Relaxed surfaces of BaAgP3 (P212121)

Miller indices refer to the conventional cell with roughly a = 6.1 Å, b = 7.6 Å, c = 9.9 Å. A slab's termination, or an adsorbate's site, needn't be the most stable one. Unless it was free, the lattice is the bulk crystal's, which may come from another functional.

A (012) slab (12 Ag, 12 Ba and 36 P atoms), relaxed in r2SCAN:
60
Lattice="6.1916 0 0 0 18.1445 0 0 0 27.4504" pbc="T T F"
P 4.993 0.603 7.634
Ag 4.677 16.357 8.012
Ba 1.843 0.254 8.089
P 1.039 3.741 8.383
P 3.378 14.447 8.85
Ag 3.392 7.39 9.044
P 1.361 5.803 9.055
Ba 4.186 3.943 9.181
P 2.577 9.696 9.216
P 5.289 0.964 9.787
Ba 1.061 12.427 9.802
P 1.738 15.583 9.787
P 5.758 6.832 9.878
P 4.26 10.792 9.876
P 0.794 2.402 10.193
Ag 0.191 9.209 10.431
P 4.161 12.974 10.422
Ag 3.086 1.202 11.158
Ba 5.171 16.115 11.26
P 2.089 17.025 11.424
P 5.252 5.938 11.911
Ba 2.115 6.617 12.148
Ag 6.18 3.63 12.179
P 1.061 10.059 12.61
Ag 3.313 13.657 12.757
P 3.813 2.501 13.178
P 1.179 12.185 13.165
Ba 4.167 10.431 13.335
P 2.526 15.971 13.362
P 5.133 7.363 13.609
P 2.037 3.696 13.841
Ba 1.071 0.627 14.115
P 5.622 13.231 14.089
P 0.717 8.557 14.272
P 4.275 17.018 14.285
Ag 0.217 15.546 14.693
P 4.157 0.999 14.84
Ba 5.21 4.442 15.303
Ag 3.084 7.429 15.271
P 2.156 5.12 15.539
P 5.185 12.177 16.026
Ba 2.076 13.088 16.191
Ag 6.182 9.856 16.293
Ag 3.287 1.849 17.019
P 1.065 16.229 17.028
P 3.89 8.656 17.258
P 1.164 0.266 17.574
P 2.662 4.226 17.572
Ba 4.157 16.776 17.649
P 2.194 10.095 17.663
P 4.834 13.619 17.663
P 5.673 1.362 18.235
Ba 1.091 7.115 18.269
Ag 0.296 3.668 18.406
P 4.457 5.255 18.396
P 0.282 14.756 18.601
P 4.135 7.317 19.067
Ba 4.939 10.804 19.361
Ag 1.582 12.846 19.438
P 1.897 10.455 19.816

A (001) slab (8 Ag, 8 Ba and 24 P atoms), relaxed in r2SCAN:
40
Lattice="6.1916 0 0 0 7.5679 0 0 0 35.348" pbc="T T F"
Ag 3.095 0.616 8.283
P 1.823 4.123 8.681
P 3.639 2.879 8.803
P 2.122 6.215 9.189
Ba 5.224 5.398 9.729
Ba 1.016 1.82 10.765
P 4.065 2.487 11.029
P 2.469 6.568 11.415
P 4.24 0.363 11.597
Ag 3.199 4.412 12.431
Ag 0.162 6.926 12.889
P 1.096 3.437 13.671
P 5.505 4.792 13.858
P 0.998 1.317 14.272
Ba 4.129 1.964 14.585
Ba 2.077 5.757 15.728
P 5.204 5.107 16.073
P 0.688 1.003 16.483
P 5.095 7.221 16.682
Ag 6.062 3.152 17.443
Ag 2.966 0.632 17.905
P 1.999 4.131 18.666
P 3.784 2.781 18.865
P 2.109 6.245 19.275
Ba 5.173 5.595 19.62
Ba 1.033 1.82 20.763
P 4.094 2.467 21.076
P 2.409 6.56 21.49
P 4.192 0.347 21.677
Ag 3.258 4.426 22.459
Ag 0.103 6.94 22.917
P 1.145 3.421 23.751
P 5.564 4.784 23.933
P 0.969 1.297 24.319
Ba 4.112 1.964 24.583
Ba 2.128 5.954 25.619
P 5.218 5.137 26.159
P 0.543 0.905 26.545
P 4.919 7.229 26.667
Ag 6.19 3.168 27.065

A (011) slab (8 Ag, 8 Ba and 24 P atoms), relaxed in r2SCAN:
40
Lattice="6.1916 0 0 0 12.5461 0 0 0 27.8522" pbc="T T F"
P 5.444 10.166 8.318
P 4.188 1.708 9.056
Ag 5.99 6.354 9.139
P 3.785 5.065 9.188
Ba 1.234 2.931 9.439
Ag 5.536 12.284 9.421
Ba 2.238 9.636 9.57
P 5.305 8.713 9.849
P 2.153 6.231 10.119
P 4.341 3.326 10.487
P 0.886 0.095 11.408
P 5.345 9.382 11.902
Ba 5.252 6.011 12.129
P 2.167 7.002 12.197
Ba 3.992 0.08 12.415
P 0.809 10.695 12.54
Ag 3.061 3.394 12.645
P 0.991 1.88 12.691
Ag 3.046 9.257 12.974
P 2.345 5.485 13.864
P 5.44 2.511 13.988
Ag 6.142 11.285 14.878
Ag 6.157 4.602 15.207
P 4.087 6.116 15.162
P 3.905 9.848 15.312
Ba 0.896 7.916 15.437
P 5.263 0.994 15.655
Ba 2.156 1.986 15.723
P 2.249 11.16 15.95
P 3.981 7.901 16.444
P 1.245 4.67 17.365
P 5.249 1.765 17.733
P 2.209 11.829 18.003
Ba 5.333 10.907 18.282
Ba 4.33 5.066 18.413
Ag 2.44 8.258 18.431
Ag 2.894 1.643 18.713
P 0.69 2.932 18.664
P 1.092 6.288 18.796
P 2.349 10.376 19.534

A (011) slab (8 Ag, 8 Ba and 24 P atoms), relaxed in r2SCAN:
40
Lattice="6.1916 0 0 0 12.5461 0 0 0 27.8522" pbc="T T F"
P 5.346 10.203 8.32
P 4.221 1.777 9.005
Ag 5.969 6.399 9.142
P 3.761 5.112 9.191
Ba 1.252 2.942 9.44
Ag 5.507 12.322 9.419
Ba 2.17 9.635 9.554
P 5.246 8.744 9.852
P 2.12 6.231 10.161
P 4.352 3.365 10.46
P 0.896 0.102 11.392
P 5.374 9.39 11.91
Ba 5.261 6.033 12.131
P 2.17 7.004 12.241
Ba 4.006 0.062 12.425
P 0.842 10.702 12.536
P 1.032 1.883 12.681
Ag 3.127 3.384 12.663
Ag 3.07 9.261 12.977
P 2.385 5.47 13.893
P 5.481 2.526 13.959
Ag 6.166 11.281 14.875
Ag 0.031 4.613 15.189
P 4.128 6.113 15.172
P 3.938 9.84 15.316
Ba 0.91 7.935 15.427
P 5.265 0.992 15.611
Ba 2.165 1.963 15.721
P 2.278 11.152 15.942
P 3.992 7.894 16.46
P 1.256 4.631 17.392
P 5.215 1.765 17.691
P 2.151 11.799 18
Ba 5.266 10.908 18.298
Ba 4.348 5.055 18.412
Ag 2.411 8.22 18.433
Ag 2.873 1.597 18.71
P 0.665 2.885 18.661
P 1.125 6.22 18.847
P 2.25 10.339 19.532
